Relaxed structures: P-3m1 CaMg2N2(0001) on P42/mnm TiO2(100)

5 cells of CaMg2N2(0001) on 4 of TiO2(100), with [1-100] along [001]; the film is strained by +4.2% and −3.1% in the plane and +0.0% along its normal. The learned potential PET-MAD placed the film on the substrate, for up to three pairs of terminations. DFT then relaxed up to 6 Å on each side of the interface, with the rest of the substrate held and the rest of the film rigid, and the same atoms of each slab alone.

The interface (15 Ca, 30 Mg, 30 N, 64 O and 32 Ti atoms), relaxed in r2SCAN+rVV10:
171
Lattice="-5.9148 0 0 -2.9574 -9.175 0 0 0 50.4" pbc="T T F"
O -5.917 -7.46 6.933
O -2.959 -7.46 6.933
O -5.917 -2.873 6.933
O -2.959 -2.873 6.933
Ti -7.397 -6.964 7.908
Ti -4.44 -6.964 7.908
Ti -4.44 -2.377 7.908
Ti -1.482 -2.377 7.908
O -5.912 -5.762 8.69
O -2.955 -5.762 8.69
O -5.912 -1.175 8.69
O -2.955 -1.175 8.69
O -7.393 -8.17 9.277
O -4.435 -8.17 9.277
O -4.435 -3.583 9.277
O -1.478 -3.583 9.277
Ti -5.925 -4.62 10.15
Ti -2.967 -4.62 10.15
Ti -5.925 -0.033 10.15
Ti -2.967 -0.033 10.15
O -7.394 -5.435 11.045
O -4.437 -5.435 11.045
O -4.437 -0.848 11.045
O -1.479 -0.848 11.045
O -5.914 -7.725 11.559
O -2.957 -7.725 11.559
O -5.914 -3.138 11.559
O -2.957 -3.138 11.559
Ti -7.393 -6.881 12.464
Ti -4.436 -6.881 12.464
Ti -4.436 -2.294 12.464
Ti -1.479 -2.294 12.464
O -5.915 -5.983 13.362
O -2.957 -5.983 13.362
O -5.915 -1.396 13.362
O -2.957 -1.396 13.362
O -7.393 -8.277 13.859
O -4.436 -8.277 13.859
O -4.436 -3.689 13.859
O -1.479 -3.689 13.859
Ti -5.915 -4.588 14.757
Ti -2.957 -4.588 14.757
Ti -2.957 0 14.757
Ti 0 0 14.757
O -7.394 -5.485 15.655
O -4.436 -5.485 15.655
O -4.436 -0.898 15.655
O -1.479 -0.898 15.655
O -5.915 -7.779 16.153
O -2.957 -7.779 16.153
O -5.915 -3.192 16.153
O -2.957 -3.192 16.153
Ti -7.393 -6.881 17.051
Ti -4.436 -6.881 17.051
Ti -4.436 -2.294 17.051
Ti -1.479 -2.294 17.051
O -5.915 -5.983 17.949
O -2.957 -5.983 17.949
O -5.915 -1.396 17.949
O -2.957 -1.396 17.949
O -7.393 -8.277 18.447
O -4.436 -8.277 18.447
O -4.436 -3.689 18.447
O -1.479 -3.689 18.447
Ti -5.915 -4.588 19.345
Ti -2.957 -4.588 19.345
Ti -2.957 0 19.345
Ti 0 0 19.345
O -7.393 -5.46 20.25
O -4.436 -5.461 20.269
O -4.437 -0.876 20.286
O -1.477 -0.88 20.273
O -5.896 -7.765 20.769
O -2.975 -7.759 20.763
O -5.903 -3.185 20.806
O -2.969 -3.183 20.801
Ti -7.393 -6.892 21.603
Ti -4.435 -6.868 21.609
Ti -4.437 -2.284 21.644
Ti -1.478 -2.311 21.653
O -5.927 -5.875 22.542
O -2.945 -5.877 22.548
O -5.902 -1.292 22.613
O -2.967 -1.292 22.587
O -7.399 -8.096 23.055
O -1.487 -3.516 23.124
O -4.43 -8.055 23.174
O -4.428 -3.489 23.233
Ti -2.944 -0.002 23.846
Ti -5.902 -4.651 23.867
Ti -2.97 -4.664 23.879
Ti -0.007 -0.008 23.892
O -4.45 -5.332 24.897
O -1.498 -0.618 24.907
O -7.389 -5.109 24.959
O -4.418 -0.284 25.034
Mg -4.315 -6.349 26.825
Mg -7.259 -8.426 26.907
Mg -7.252 -4.69 26.937
Mg -1.341 -0.981 26.9
Mg -4.27 -2.776 27.048
N -3.326 -8.275 27.605
N -6.269 -2.824 27.61
N -6.269 -6.521 27.66
N -3.309 -4.602 27.717
N -3.295 -0.999 27.779
Ca -5.262 -8.296 29.121
Ca -2.325 -6.5 29.126
Ca -5.26 -4.666 29.19
Ca -2.274 -2.811 29.184
Ca -5.265 -0.96 29.209
N -7.143 -8.319 30.855
N -4.18 -6.477 30.855
N -7.124 -4.642 30.864
N -4.174 -2.811 30.865
N -1.204 -0.979 30.87
Mg -3.25 -8.308 31.382
Mg -6.208 -6.488 31.372
Mg -3.235 -4.648 31.371
Mg -6.191 -2.814 31.393
Mg -3.232 -0.971 31.366
Mg -7.112 -8.316 33.083
Mg -4.154 -6.481 33.083
Mg -7.112 -4.646 33.083
Mg -4.154 -2.811 33.083
Mg -1.197 -0.976 33.083
N -3.216 -8.316 33.64
N -6.174 -6.48 33.64
N -3.216 -4.646 33.64
N -6.174 -2.811 33.64
N -3.216 -0.976 33.64
Ca -5.159 -8.316 35.259
Ca -2.201 -6.481 35.259
Ca -5.159 -4.646 35.259
Ca -2.201 -2.811 35.259
Ca -5.159 -0.976 35.259
N -7.102 -8.315 36.879
N -4.144 -6.48 36.879
N -7.102 -4.645 36.879
N -4.144 -2.81 36.879
N -1.187 -0.975 36.879
Mg -3.206 -8.315 37.436
Mg -6.163 -6.48 37.436
Mg -3.206 -4.645 37.436
Mg -6.163 -2.81 37.436
Mg -3.206 -0.975 37.436
Mg -7.077 -8.316 39.118
Mg -4.12 -6.481 39.118
Mg -7.077 -4.646 39.118
Mg -4.12 -2.811 39.118
Mg -1.162 -0.976 39.118
N -3.18 -8.317 39.66
N -6.138 -6.482 39.66
N -3.18 -4.647 39.66
N -6.138 -2.812 39.66
N -3.18 -0.977 39.66
Ca -5.068 -8.312 41.292
Ca -2.11 -6.477 41.292
Ca -5.068 -4.642 41.292
Ca -2.11 -2.807 41.292
Ca -5.068 -0.972 41.292
N -6.985 -8.314 42.896
N -4.027 -6.479 42.896
N -6.985 -4.644 42.896
N -4.027 -2.809 42.896
N -1.07 -0.974 42.896
Mg -3.069 -8.313 43.483
Mg -6.027 -6.478 43.483
Mg -3.069 -4.643 43.483
Mg -6.027 -2.808 43.483
Mg -3.069 -0.973 43.483

The strained slab of P-3m1 CaMg2N2(0001) alone (15 Ca, 30 Mg and 30 N atoms), relaxed in r2SCAN+rVV10:
75
Lattice="-5.9148 0 0 -2.9574 -9.175 0 0 0 30.24" pbc="T T F"
Mg -7.241 -8.317 6.894
Mg -4.284 -6.482 6.893
Mg -7.241 -4.647 6.894
Mg -4.284 -2.812 6.894
Mg -1.326 -0.977 6.894
N -3.322 -8.317 7.491
N -6.279 -6.482 7.491
N -3.322 -4.647 7.491
N -6.279 -2.812 7.491
N -3.321 -0.977 7.491
Ca -5.236 -8.316 9.082
Ca -2.278 -6.482 9.082
Ca -5.235 -4.647 9.083
Ca -2.278 -2.811 9.082
Ca -5.234 -0.977 9.084
N -7.132 -8.316 10.701
N -4.174 -6.481 10.701
N -7.131 -4.646 10.701
N -4.174 -2.811 10.701
N -1.217 -0.976 10.701
Mg -3.231 -8.316 11.257
Mg -6.189 -6.481 11.257
Mg -3.231 -4.646 11.257
Mg -6.189 -2.811 11.257
Mg -3.231 -0.976 11.257
Mg -7.107 -8.316 12.942
Mg -4.149 -6.481 12.942
Mg -7.107 -4.646 12.942
Mg -4.15 -2.811 12.942
Mg -1.192 -0.976 12.942
N -3.212 -8.316 13.5
N -6.169 -6.481 13.5
N -3.212 -4.646 13.5
N -6.169 -2.811 13.5
N -3.212 -0.976 13.5
Ca -5.154 -8.316 15.119
Ca -2.197 -6.481 15.119
Ca -5.154 -4.646 15.119
Ca -2.197 -2.811 15.119
Ca -5.154 -0.976 15.119
N -7.097 -8.315 16.739
N -4.14 -6.48 16.739
N -7.097 -4.645 16.739
N -4.14 -2.81 16.739
N -1.182 -0.975 16.739
Mg -3.201 -8.315 17.296
Mg -6.159 -6.48 17.296
Mg -3.201 -4.645 17.296
Mg -6.158 -2.81 17.296
Mg -3.201 -0.975 17.296
Mg -7.072 -8.316 18.977
Mg -4.115 -6.481 18.977
Mg -7.072 -4.646 18.977
Mg -4.115 -2.811 18.977
Mg -1.157 -0.976 18.977
N -3.176 -8.317 19.52
N -6.133 -6.482 19.52
N -3.176 -4.647 19.52
N -6.133 -2.812 19.52
N -3.176 -0.977 19.52
Ca -5.063 -8.312 21.151
Ca -2.106 -6.477 21.151
Ca -5.063 -4.642 21.151
Ca -2.106 -2.807 21.151
Ca -5.063 -0.972 21.151
N -6.98 -8.314 22.756
N -4.022 -6.479 22.756
N -6.98 -4.644 22.756
N -4.022 -2.809 22.756
N -1.065 -0.975 22.756
Mg -3.064 -8.314 23.342
Mg -6.022 -6.479 23.342
Mg -3.064 -4.644 23.342
Mg -6.022 -2.809 23.342
Mg -3.064 -0.974 23.342
